Relaxed crystal structures

CsTa3O8 (Cmcm), relaxed in HSE06:
{"group": "Cmcm", "cell": {"a": 3.816, "b": 22.733, "c": 9.126}, "sites": [["Cs", "4c", 0, 0.5125, 0.25], ["Ta", "4c", 0, 0.2565, 0.25], ["Ta", "8f", 0, 0.8579, 0.0609], ["O", "4c", 0, 0.7792, 0.25], ["O", "4c", 0, 0.8974, 0.25], ["O", "8f", 0, 0.3334, 0.0957], ["O", "8f", 0, 0.9207, -0.0499], ["O", "8f", 0, 0.2053, 0.0959]]}

CsTa3O8 (R-3m), relaxed in HSE06:
{"group": "R-3m", "cell": {"a": 7.421, "c": 70.234}, "sites": [["Cs", "6c", 0, 0, 0.0278], ["Cs", "6c", 0, 0, 0.3846], ["Cs", "6c", 0, 0, 0.185], ["Ta", "9e", 0.5, 0, 0], ["Ta", "6c", 0, 0, 0.2918], ["Ta", "18h", 0.8287, 0.1713, 0.0853], ["Ta", "18h", 0.1708, 0.8292, 0.1245], ["Ta", "3b", 0, 0, 0.5], ["O", "18h", 0.5431, 0.4569, 0.0276], ["O", "18h", 0.7906, 0.2094, -0.0051], ["O", "18h", 0.8064, 0.1936, 0.0596], ["O", "18h", 0.5498, 0.4502, 0.0903], ["O", "18h", 0.1269, 0.8731, 0.0915], ["O", "18h", 0.8721, 0.1279, 0.1227], ["O", "18h", 0.4519, 0.5481, 0.1198], ["O", "18h", 0.204, 0.796, 0.1509]]}

CsNb3O8 (P21/m), relaxed in HSE06:
{"group": "P2_1/m", "cell": {"a": 8.737, "b": 9.164, "c": 5.356, "beta": 78.91}, "sites": [["Cs", "2e", 0.4251, 0.75, 0.4418], ["Nb", "2e", 0.0816, 0.25, 0.5722], ["Nb", "4f", 0.1711, 0.055, 0.0545], ["O", "2e", 0.9456, 0.25, 0.3746], ["O", "2e", 0.2289, 0.25, 0.8976], ["O", "4f", 0.3207, 0.9465, 0.9057], ["O", "4f", 0.0024, 0.0879, 0.8216], ["O", "4f", 0.2199, 0.1029, 0.3734]]}

FrNb3O8 (P21/m), relaxed in HSE06:
{"group": "P2_1/m", "cell": {"a": 8.883, "b": 9.183, "c": 5.361, "beta": 79.3}, "sites": [["Fr", "2e", 0.4255, 0.75, 0.4333], ["Nb", "2e", 0.0801, 0.25, 0.5737], ["Nb", "4f", 0.1677, 0.0554, 0.0573], ["O", "2e", 0.9463, 0.25, 0.3752], ["O", "2e", 0.224, 0.25, 0.9015], ["O", "4f", 0.3155, 0.9476, 0.9108], ["O", "4f", 0.0022, 0.0878, 0.8218], ["O", "4f", 0.2157, 0.1031, 0.3762]]}

CsTa3O8 (R-3c), relaxed in HSE06:
{"group": "R-3c", "cell": {"a": 10.275, "c": 30.577}, "sites": [["Cs", "12c", 0, 0, 0.162], ["Ta", "36f", 0.0015, 0.1865, 0.044], ["O", "6b", 0, 0, 0], ["O", "18e", 0.66, 0, 0.25], ["O", "36f", 0.1496, 0.1478, 0.0715], ["O", "36f", 0.1535, 0.3031, -0.0002]]}

FrNb3O8 (R-3c), relaxed in HSE06:
{"group": "R-3c", "cell": {"a": 10.31, "c": 30.424}, "sites": [["Fr", "12c", 0, 0, 0.165], ["Nb", "36f", 0.0014, 0.1853, 0.0442], ["O", "6b", 0, 0, 0], ["O", "18e", 0.6577, 0, 0.25], ["O", "36f", 0.1497, 0.1459, 0.0717], ["O", "36f", 0.1559, 0.3006, -0.0001]]}

RbNb3O8 (P21/m), relaxed in HSE06:
{"group": "P2_1/m", "cell": {"a": 8.49, "b": 9.331, "c": 5.376, "beta": 76.36}, "sites": [["Rb", "2e", 0.4385, 0.75, 0.4869], ["Nb", "2e", 0.0718, 0.25, 0.5749], ["Nb", "4f", 0.1771, 0.0572, 0.0405], ["O", "2e", 0.92, 0.25, 0.41], ["O", "2e", 0.2328, 0.25, 0.8834], ["O", "4f", 0.3366, 0.955, 0.8801], ["O", "4f", -0.0012, 0.089, 0.8295], ["O", "4f", 0.2159, 0.1076, 0.3596]]}
